Relaxed structures: C2/m Ni3Sn4(100) on Fm-3m NbC(100)

4 cells of Ni3Sn4(100) on 8 of NbC(100), with [01-1] along [011]; the film is strained by −0.8% and −3.9% in the plane and +2.3% along its normal. The learned potential PET-MAD placed the film on the substrate, for up to three pairs of terminations. DFT then relaxed up to 6 Å on each side of the interface, with the rest of the substrate held and the rest of the film rigid, and the same atoms of each slab alone.

The interface (48 C, 48 Nb, 24 Ni and 32 Sn atoms), relaxed in r2SCAN+rVV10:
152
Lattice="-6.3287 0 0 -3.1643 -12.6574 0 0 0 38.4" pbc="T T F"
C -6.325 -9.493 7.179
C -3.161 -9.493 7.179
C -6.325 -6.329 7.179
C -3.161 -6.329 7.179
C -6.325 -3.164 7.179
C -3.161 -3.164 7.179
C -6.325 0 7.179
C -3.161 0 7.179
Nb -7.907 -11.073 7.396
Nb -4.743 -11.073 7.396
Nb -7.907 -7.909 7.396
Nb -4.743 -7.909 7.396
Nb -4.743 -4.744 7.396
Nb -1.579 -4.744 7.396
Nb -4.743 -1.58 7.396
Nb -1.579 -1.58 7.396
C -7.909 -11.076 9.461
C -4.745 -11.076 9.461
Nb -6.327 -9.493 9.516
Nb -3.162 -9.493 9.516
C -7.909 -7.912 9.461
C -4.745 -7.912 9.461
Nb -6.327 -6.329 9.516
Nb -3.162 -6.329 9.516
C -4.745 -4.747 9.461
C -1.58 -4.747 9.461
Nb -6.327 -3.164 9.516
Nb -3.162 -3.164 9.516
C -4.745 -1.583 9.461
C -1.58 -1.583 9.461
Nb -6.327 0 9.516
Nb -3.162 0 9.516
Nb -7.911 -11.075 11.713
Nb -4.747 -11.075 11.713
C -6.329 -9.493 11.713
C -3.164 -9.493 11.713
Nb -7.911 -7.911 11.713
Nb -4.747 -7.911 11.713
C -6.329 -6.329 11.713
C -3.164 -6.329 11.713
Nb -4.747 -4.747 11.713
Nb -1.582 -4.747 11.713
C -6.329 -3.164 11.713
C -3.164 -3.164 11.713
Nb -4.747 -1.582 11.713
Nb -1.582 -1.582 11.713
C -3.164 0 11.713
C 0 0 11.713
C -7.91 -11.078 13.935
C -4.746 -11.077 13.918
C -7.909 -7.91 13.917
C -4.744 -7.91 13.934
C -4.749 -4.747 13.941
C -1.585 -4.747 13.926
C -4.749 -1.585 13.927
C -1.584 -1.584 13.938
Nb -6.323 -9.493 13.961
Nb -3.158 -9.494 13.955
Nb -6.331 -6.325 13.965
Nb -3.164 -6.323 13.966
Nb -6.332 -3.167 13.969
Nb -3.166 -3.164 13.971
Nb -3.166 -0.004 13.955
Nb -0.001 -0.003 13.962
Nb -4.734 -11.079 16.15
Nb -7.916 -7.909 16.143
Nb -7.9 -11.071 16.172
C -6.32 -9.494 16.202
C -3.159 -9.492 16.181
Nb -4.739 -7.913 16.173
C -6.33 -6.328 16.195
C -3.165 -6.328 16.206
Nb -4.755 -4.743 16.193
Nb -1.582 -4.747 16.157
C -6.33 -3.164 16.214
C -3.171 -3.163 16.235
Nb -4.756 -1.584 16.159
Nb -1.585 -1.579 16.188
C -6.326 0 16.217
C -3.162 -0.001 16.187
Nb -6.333 -12.653 18.328
Nb -9.487 -12.644 18.346
Nb -6.293 -9.493 18.315
Nb -3.136 -9.499 18.327
Nb -6.366 -6.357 18.324
Nb -3.137 -6.318 18.326
Nb -6.349 -3.152 18.346
C -7.896 -11.076 18.381
C -4.73 -11.073 18.397
C -7.905 -7.908 18.398
C -4.741 -7.925 18.389
C -1.604 -4.762 18.421
C -4.758 -4.745 18.446
Nb -3.19 -3.165 18.353
C -4.756 -1.588 18.432
C -1.586 -1.571 18.383
Ni -7.657 -10.984 20.207
Ni -4.653 -8.008 20.241
Ni -1.607 -1.434 20.216
Ni -5.085 -4.81 20.297
Sn -1.102 -3.631 21.236
Sn -3.697 -0.433 21.249
Sn -3.086 -9.711 21.301
Sn -6.539 -6.765 21.38
Sn -3.047 -6.26 21.458
Sn -6.031 -9.71 21.945
Sn -0.368 -0.164 22.038
Sn -4.277 -3.339 22.186
Ni -7.891 -11.232 22.846
Ni -4.077 -8.104 22.906
Ni -2.27 -1.792 22.855
Ni -6.186 -4.877 23.022
Ni -3.967 -10.615 23.554
Ni -2.285 -4.273 23.55
Ni -4.676 -1.069 23.577
Ni -6.271 -7.423 23.803
Sn -8.251 -8.917 24.096
Sn -5.824 -12.183 24.168
Sn -4.184 -5.885 24.207
Sn -6.594 -2.632 24.192
Sn -8.756 -11.932 25.287
Sn -4.801 -8.847 25.347
Sn -7.2 -5.619 25.317
Sn -3.21 -2.485 25.296
Ni -4.714 -11.225 26.209
Ni -7.087 -8.061 26.209
Ni -3.132 -4.896 26.209
Ni -5.505 -1.732 26.209
Sn -6.966 -10.46 27.115
Sn -3.011 -7.296 27.115
Sn -5.384 -4.131 27.115
Sn -1.429 -0.967 27.115
Sn -3.618 -10.301 28.274
Sn -5.991 -7.137 28.274
Sn -2.035 -3.973 28.274
Sn -4.409 -0.808 28.274
Ni -5.55 -11.885 28.761
Ni -7.924 -8.721 28.761
Ni -3.968 -5.556 28.761
Ni -6.342 -2.392 28.761
Ni -7.897 -11.208 29.512
Ni -3.942 -8.043 29.512
Ni -6.315 -4.879 29.512
Ni -2.359 -1.715 29.512
Sn -5.866 -9.605 30.314
Sn -1.911 -6.441 30.314
Sn -4.284 -3.276 30.314
Sn -0.329 -0.112 30.314
Sn -6.41 -12.544 31.271
Sn -2.455 -9.38 31.271
Sn -4.828 -6.215 31.271
Sn -0.873 -3.051 31.271

The strained slab of C2/m Ni3Sn4(100) alone (24 Ni and 32 Sn atoms), relaxed in r2SCAN+rVV10:
56
Lattice="-6.3287 0 0 -3.1643 -12.6574 0 0 0 24" pbc="T T F"
Ni -7.03 -9.718 6.499
Ni -4.996 -8.366 6.726
Sn -6.951 -12.233 6.783
Ni -2.225 -1.453 6.897
Ni -5.31 -4.976 7.06
Sn -3.079 -9.877 7.235
Sn -3.354 -6.465 7.205
Sn -1.103 -3.63 7.281
Sn -6.917 -6.971 7.404
Sn -4.087 -3.021 7.957
Sn -0.334 -0.258 8.16
Sn -5.911 -9.734 8.64
Ni -7.91 -11.28 9.041
Ni -3.97 -8.148 9.105
Ni -6.413 -5.036 9.191
Ni -2.207 -1.798 9.229
Ni -4.62 -1.09 9.689
Ni -3.834 -10.621 9.82
Ni -2.307 -4.187 9.814
Ni -6.252 -7.427 9.925
Sn -4.166 -5.815 10.135
Sn -5.766 -12.226 10.306
Sn -8.249 -8.905 10.294
Sn -6.453 -2.718 10.292
Sn -8.735 -12.011 11.469
Sn -7.2 -5.657 11.519
Sn -3.226 -2.494 11.508
Sn -4.781 -8.81 11.565
Ni -4.711 -11.242 12.383
Ni -7.084 -8.078 12.383
Ni -3.128 -4.913 12.383
Ni -5.502 -1.749 12.383
Sn -6.963 -10.477 13.289
Sn -3.008 -7.313 13.289
Sn -5.381 -4.148 13.289
Sn -1.425 -0.984 13.289
Sn -3.614 -10.318 14.448
Sn -5.988 -7.154 14.448
Sn -2.032 -3.99 14.448
Sn -4.406 -0.825 14.448
Ni -5.547 -11.902 14.935
Ni -7.921 -8.738 14.935
Ni -3.965 -5.573 14.935
Ni -6.338 -2.409 14.935
Ni -7.894 -11.225 15.686
Ni -3.938 -8.06 15.686
Ni -6.312 -4.896 15.686
Ni -2.356 -1.732 15.686
Sn -5.863 -9.622 16.488
Sn -1.908 -6.458 16.488
Sn -4.281 -3.293 16.488
Sn -0.326 -0.129 16.488
Sn -6.407 -12.561 17.445
Sn -2.452 -9.397 17.445
Sn -4.825 -6.232 17.445
Sn -0.87 -3.068 17.445

The interface (48 C, 48 Nb, 24 Ni and 32 Sn atoms), relaxed in r2SCAN+rVV10:
152
Lattice="-6.3287 0 0 -3.1643 -12.6574 0 0 0 38.4" pbc="T T F"
C -6.325 -9.493 7.031
C -3.161 -9.493 7.031
C -6.325 -6.329 7.031
C -3.161 -6.329 7.031
C -6.325 -3.164 7.031
C -3.161 -3.164 7.031
C -6.325 0 7.031
C -3.161 0 7.031
Nb -7.907 -11.073 7.248
Nb -4.743 -11.073 7.248
Nb -7.907 -7.909 7.248
Nb -4.743 -7.909 7.248
Nb -4.743 -4.744 7.248
Nb -1.579 -4.744 7.248
Nb -4.743 -1.58 7.248
Nb -1.579 -1.58 7.248
C -7.909 -11.076 9.313
C -4.745 -11.076 9.313
C -7.909 -7.912 9.313
C -4.745 -7.912 9.313
C -4.745 -4.747 9.313
C -1.58 -4.747 9.313
C -4.745 -1.583 9.313
C -1.58 -1.583 9.313
Nb -6.327 -9.493 9.368
Nb -3.162 -9.493 9.368
Nb -6.327 -6.329 9.368
Nb -3.162 -6.329 9.368
Nb -6.327 -3.164 9.368
Nb -3.162 -3.164 9.368
Nb -6.327 0 9.368
Nb -3.162 0 9.368
Nb -7.911 -11.075 11.565
Nb -4.747 -11.075 11.565
C -6.329 -9.493 11.565
C -3.164 -9.493 11.565
Nb -7.911 -7.911 11.565
Nb -4.747 -7.911 11.565
C -6.329 -6.329 11.565
C -3.164 -6.329 11.565
Nb -4.747 -4.747 11.565
Nb -1.582 -4.747 11.565
C -6.329 -3.164 11.565
C -3.164 -3.164 11.565
Nb -4.747 -1.582 11.565
Nb -1.582 -1.582 11.565
C -3.164 0 11.565
C 0 0 11.565
C -7.908 -11.075 13.787
C -4.749 -11.077 13.79
Nb -6.328 -9.494 13.822
Nb -3.167 -9.491 13.812
C -7.909 -7.911 13.778
C -4.75 -7.91 13.777
Nb -6.323 -6.319 13.815
Nb -3.168 -6.333 13.818
C -4.747 -4.746 13.789
C -1.579 -4.743 13.777
Nb -6.33 -3.161 13.828
Nb -3.168 -3.166 13.826
C -4.745 -1.578 13.776
C -1.583 -1.582 13.788
Nb -6.322 0 13.815
Nb -3.166 -0.001 13.821
Nb -7.94 -11.081 16.012
C -3.167 -9.487 16.037
Nb -7.933 -7.907 16.002
Nb -4.732 -7.902 16.009
C -6.336 -6.329 16.046
Nb -4.739 -4.75 16.015
Nb -1.6 -4.744 16.007
Nb -4.75 -1.591 15.998
Nb -1.566 -1.581 16.016
C -6.323 -12.654 16.052
Nb -4.711 -11.08 16.051
C -6.33 -9.492 16.059
C -3.165 -6.323 16.059
C -6.333 -3.177 16.052
C -3.163 -3.164 16.066
C -6.321 -0.008 16.072
Nb -6.326 -3.166 18.14
Nb -3.179 -0.026 18.133
C -4.74 -11.062 18.236
Nb -3.18 -9.464 18.155
Nb -6.353 -9.449 18.156
Nb -6.353 -6.346 18.168
Nb -3.147 -6.308 18.168
Nb -3.175 -3.18 18.192
Nb -6.264 -0.018 18.233
C -7.906 -11.064 18.322
C -7.898 -7.909 18.283
C -4.777 -7.908 18.276
C -4.748 -4.751 18.335
C -1.59 -4.739 18.28
C -4.737 -1.576 18.273
C -1.581 -1.586 18.31
Ni -4.646 -11.33 20.048
Sn -5.414 -4.916 20.642
Sn -1.617 -1.728 20.625
Sn -7.173 -11.167 20.718
Sn -3.031 -8.079 20.707
Ni -7.405 -6.504 21.218
Ni -3.545 -3.32 21.294
Ni -6.069 -0.114 21.252
Ni -3.496 -5.896 22.047
Ni -5.953 -2.69 21.993
Ni -5.189 -12.228 22.196
Ni -7.491 -9.053 22.171
Sn -3.281 -10.531 22.411
Sn -5.452 -7.549 22.412
Sn -1.527 -4.311 22.436
Sn -4.018 -1.091 22.429
Sn -2.078 -7.241 23.734
Sn -4.479 -4.099 23.684
Sn -0.531 -0.959 23.743
Sn -6.11 -10.446 23.785
Ni -4.398 -6.519 24.539
Ni -6.768 -3.369 24.549
Ni -8.403 -9.682 24.566
Ni -2.844 -0.223 24.569
Sn -8.274 -12.1 25.464
Sn -4.318 -8.919 25.467
Sn -6.657 -5.763 25.456
Sn -2.727 -2.624 25.459
Sn -4.87 -11.919 26.621
Sn -7.243 -8.754 26.621
Sn -3.287 -5.59 26.621
Sn -5.661 -2.426 26.621
Ni -2.884 -10.349 27.153
Ni -5.257 -7.184 27.153
Ni -1.302 -4.02 27.153
Ni -3.675 -0.856 27.153
Ni -5.204 -9.656 27.968
Ni -7.577 -6.492 27.968
Ni -3.622 -3.328 27.968
Ni -5.995 -0.163 27.968
Sn -7.17 -11.256 28.528
Sn -3.215 -8.092 28.528
Sn -5.588 -4.928 28.528
Sn -1.632 -1.763 28.528
Sn -3.71 -11.006 29.742
Sn -6.083 -7.841 29.742
Sn -2.128 -4.677 29.742
Sn -4.501 -1.513 29.742
Ni -6.051 -10.293 30.453
Ni -2.095 -7.129 30.453
Ni -4.468 -3.965 30.453
Ni -0.513 -0.8 30.453
Sn -5.823 -12.593 31.443
Sn -8.197 -9.429 31.443
Sn -4.241 -6.264 31.443
Sn -6.614 -3.1 31.443

The strained slab of C2/m Ni3Sn4(100) alone (24 Ni and 32 Sn atoms), relaxed in r2SCAN+rVV10:
56
Lattice="-6.3287 0 0 -3.1643 -12.6574 0 0 0 24" pbc="T T F"
Sn -7.288 -11.368 6.563
Sn -3.334 -8.203 6.561
Sn -5.706 -5.039 6.563
Sn -1.751 -1.875 6.563
Ni -5.359 -9.809 7.312
Ni -7.732 -6.646 7.312
Ni -3.776 -3.481 7.312
Ni -6.15 -0.317 7.312
Ni -5.301 -12.289 8.062
Ni -7.675 -9.124 8.06
Ni -3.719 -5.96 8.062
Ni -6.092 -2.796 8.062
Sn -3.292 -10.711 8.413
Sn -5.665 -7.547 8.413
Sn -1.71 -4.383 8.413
Sn -4.083 -1.218 8.414
Sn -6.287 -10.569 9.695
Sn -2.331 -7.406 9.695
Sn -4.705 -4.241 9.696
Sn -0.749 -1.076 9.696
Ni -8.565 -9.822 10.579
Ni -4.609 -6.658 10.579
Ni -6.982 -3.493 10.579
Ni -3.027 -0.329 10.578
Sn -8.467 -12.236 11.443
Sn -4.512 -9.072 11.443
Sn -6.885 -5.908 11.443
Sn -2.929 -2.743 11.443
Sn -5.066 -12.048 12.62
Sn -7.44 -8.884 12.62
Sn -3.484 -5.719 12.62
Sn -5.858 -2.555 12.62
Ni -3.081 -10.478 13.151
Ni -5.454 -7.314 13.151
Ni -1.498 -4.149 13.151
Ni -3.872 -0.985 13.151
Ni -5.401 -9.786 13.966
Ni -7.774 -6.621 13.966
Ni -3.819 -3.457 13.966
Ni -6.192 -0.293 13.966
Sn -7.367 -11.386 14.527
Sn -3.411 -8.221 14.527
Sn -5.785 -5.057 14.527
Sn -1.829 -1.893 14.527
Sn -3.907 -11.135 15.74
Sn -6.28 -7.971 15.74
Sn -2.325 -4.806 15.74
Sn -4.698 -1.642 15.74
Ni -6.247 -10.422 16.452
Ni -2.292 -7.258 16.452
Ni -4.665 -4.094 16.452
Ni -0.71 -0.929 16.452
Sn -8.394 -9.558 17.442
Sn -4.438 -6.394 17.442
Sn -6.811 -3.229 17.442
Sn -2.856 -0.065 17.442

The interface (48 C, 48 Nb, 24 Ni and 32 Sn atoms), relaxed in r2SCAN+rVV10:
152
Lattice="-6.3287 0 0 -3.1643 -12.6574 0 0 0 38.4" pbc="T T F"
C -6.325 -9.493 7.127
C -3.161 -9.493 7.127
C -6.325 -6.329 7.127
C -3.161 -6.329 7.127
C -6.325 -3.164 7.127
C -3.161 -3.164 7.127
C -6.325 0 7.127
C -3.161 0 7.127
Nb -7.907 -11.073 7.344
Nb -4.743 -11.073 7.344
Nb -7.907 -7.909 7.344
Nb -4.743 -7.909 7.344
Nb -4.743 -4.744 7.344
Nb -1.579 -4.744 7.344
Nb -4.743 -1.58 7.344
Nb -1.579 -1.58 7.344
C -7.909 -11.076 9.409
C -4.745 -11.076 9.409
C -7.909 -7.912 9.409
C -4.745 -7.912 9.409
C -4.745 -4.747 9.409
C -1.58 -4.747 9.409
C -4.745 -1.583 9.409
C -1.58 -1.583 9.409
Nb -6.327 -9.493 9.464
Nb -3.162 -9.493 9.464
Nb -6.327 -6.329 9.464
Nb -3.162 -6.329 9.464
Nb -6.327 -3.164 9.464
Nb -3.162 -3.164 9.464
Nb -6.327 0 9.464
Nb -3.162 0 9.464
Nb -7.911 -11.075 11.661
Nb -4.747 -11.075 11.661
C -6.329 -9.493 11.661
C -3.164 -9.493 11.661
Nb -7.911 -7.911 11.661
Nb -4.747 -7.911 11.661
C -6.329 -6.329 11.661
C -3.164 -6.329 11.661
Nb -4.747 -4.747 11.661
Nb -1.582 -4.747 11.661
C -6.329 -3.164 11.661
C -3.164 -3.164 11.661
Nb -4.747 -1.582 11.661
Nb -1.582 -1.582 11.661
C -3.164 0 11.661
C 0 0 11.661
C -7.916 -11.078 13.883
C -4.742 -11.077 13.883
Nb -6.329 -9.499 13.905
Nb -3.162 -9.492 13.906
C -7.911 -7.91 13.883
C -4.744 -7.907 13.874
Nb -6.329 -6.331 13.914
Nb -3.161 -6.317 13.912
C -4.749 -4.746 13.872
C -1.581 -4.749 13.878
Nb -6.334 -3.173 13.925
Nb -3.164 -3.156 13.917
C -4.748 -1.584 13.884
C -1.577 -1.582 13.876
Nb -6.323 -0.008 13.913
Nb -3.163 0.001 13.912
Nb -7.901 -11.072 16.121
Nb -4.748 -11.076 16.134
C -6.334 -9.49 16.129
C -3.165 -9.496 16.13
Nb -7.906 -7.914 16.119
Nb -4.763 -7.918 16.094
C -6.327 -6.317 16.144
Nb -4.726 -4.737 16.083
Nb -1.589 -4.729 16.106
Nb -4.72 -1.591 16.116
Nb -1.599 -1.591 16.104
C -3.164 -0.006 16.14
C -3.164 -6.33 16.151
C -6.323 -3.162 16.162
C -3.163 -3.169 16.156
C -6.327 -0.009 16.157
Nb -3.198 -9.429 18.233
Nb -6.289 -6.292 18.247
Nb -3.181 -6.304 18.244
Nb -6.328 -3.179 18.247
Nb -3.125 -0.028 18.244
C -4.769 -11.09 18.316
Nb -6.34 -9.492 18.258
C -7.929 -7.919 18.346
Nb -3.172 -3.193 18.301
Nb -6.339 -0.071 18.309
C -7.901 -11.086 18.409
C -4.732 -7.885 18.399
C -4.753 -4.758 18.406
C -1.577 -4.734 18.395
C -4.758 -1.595 18.39
C -1.568 -1.591 18.41
Ni -4.672 -10.998 20.141
Ni -7.654 -7.783 20.178
Sn -8.514 -10.831 20.639
Sn -4.151 -1.367 20.692
Sn -5.171 -8.446 20.785
Sn -1.663 -5.113 20.758
Ni -3.837 -3.763 21.437
Ni -6.39 -0.301 21.434
Sn -6.345 -2.867 22.093
Sn -5.462 -12.08 22.32
Sn -4.132 -6.107 22.423
Sn -7.797 -8.794 22.577
Sn -2.927 -2.625 23.496
Sn -8.46 -12.103 23.554
Sn -6.991 -5.738 23.635
Sn -4.537 -8.988 23.652
Ni -0.938 -1.08 23.876
Ni -4.977 -4.119 23.973
Ni -6.511 -10.521 24.138
Ni -2.62 -7.29 24.244
Ni -2.492 -9.857 24.932
Ni -3.249 -0.363 24.9
Ni -4.926 -6.644 24.963
Ni -0.923 -3.47 24.991
Sn -5.251 -1.921 25.412
Sn -4.449 -11.484 25.467
Sn -6.865 -8.261 25.532
Sn -2.959 -5.017 25.476
Sn -7.416 -11.233 26.665
Sn -3.461 -8.068 26.665
Sn -5.834 -4.904 26.665
Sn -1.879 -1.74 26.665
Ni -3.361 -10.479 27.514
Ni -5.734 -7.315 27.514
Ni -1.778 -4.151 27.514
Ni -4.152 -0.986 27.514
Sn -5.627 -9.722 28.397
Sn -1.672 -6.558 28.397
Sn -4.045 -3.393 28.397
Sn -0.09 -0.229 28.397
Sn -8.653 -9.612 29.684
Sn -4.697 -6.447 29.684
Sn -7.071 -3.283 29.684
Sn -3.115 -0.118 29.684
Ni -4.269 -11.192 30.026
Ni -6.643 -8.027 30.026
Ni -2.687 -4.863 30.026
Ni -5.061 -1.699 30.026
Ni -6.579 -10.509 30.758
Ni -2.624 -7.344 30.758
Ni -4.997 -4.18 30.758
Ni -1.042 -1.016 30.758
Sn -8.61 -12.107 31.548
Sn -4.654 -8.943 31.548
Sn -7.028 -5.779 31.548
Sn -3.072 -2.614 31.548

The strained slab of C2/m Ni3Sn4(100) alone (24 Ni and 32 Sn atoms), relaxed in r2SCAN+rVV10:
56
Lattice="-6.3287 0 0 -3.1643 -12.6574 0 0 0 24" pbc="T T F"
Sn -3.006 -11.332 6.486
Sn -5.379 -8.168 6.486
Sn -1.424 -5.003 6.486
Sn -3.797 -1.839 6.486
Ni -5.154 -10.472 7.509
Ni -7.527 -7.308 7.509
Ni -3.571 -4.143 7.509
Ni -5.945 -0.979 7.509
Sn -7.526 -9.787 8.248
Sn -3.57 -6.622 8.248
Sn -5.944 -3.458 8.248
Sn -1.988 -0.294 8.248
Sn -4.05 -9.525 9.467
Sn -6.423 -6.361 9.467
Sn -2.467 -3.196 9.467
Sn -4.841 -0.032 9.467
Ni -6.028 -11.129 9.986
Ni -2.073 -7.965 9.986
Ni -4.446 -4.8 9.986
Ni -0.491 -1.636 9.986
Ni -8.33 -10.425 10.88
Ni -4.375 -7.26 10.88
Ni -6.748 -4.096 10.88
Ni -2.792 -0.932 10.88
Sn -3.976 -12.021 11.345
Sn -6.349 -8.857 11.345
Sn -2.393 -5.693 11.345
Sn -4.767 -2.528 11.345
Sn -6.904 -11.833 12.56
Sn -2.948 -8.669 12.56
Sn -5.322 -5.505 12.56
Sn -1.366 -2.34 12.56
Ni -2.848 -11.08 13.409
Ni -5.221 -7.915 13.409
Ni -1.266 -4.751 13.409
Ni -3.639 -1.587 13.409
Sn -5.115 -10.323 14.292
Sn -7.488 -7.158 14.292
Sn -3.533 -3.994 14.292
Sn -5.906 -0.83 14.292
Sn -8.14 -10.212 15.579
Sn -4.185 -7.048 15.579
Sn -6.558 -3.884 15.579
Sn -2.603 -0.719 15.579
Ni -3.757 -11.792 15.921
Ni -6.13 -8.628 15.921
Ni -2.175 -5.464 15.921
Ni -4.548 -2.299 15.921
Ni -6.067 -11.109 16.653
Ni -2.112 -7.945 16.653
Ni -4.485 -4.781 16.653
Ni -0.529 -1.616 16.653
Sn -4.142 -9.543 17.443
Sn -6.515 -6.379 17.443
Sn -2.56 -3.215 17.443
Sn -4.933 -0.051 17.443
